Relaxed crystal structures

CuTe (Pmmn), no spin, relaxed in r2SCAN+rVV10:
{"group": "Pmmn", "origin": 1, "cell": {"a": 3.25, "b": 3.967, "c": 7.084}, "sites": [["Cu", "2b", 0, 0.5, 0.4657], ["Te", "2a", 0, 0, 0.2314]]}
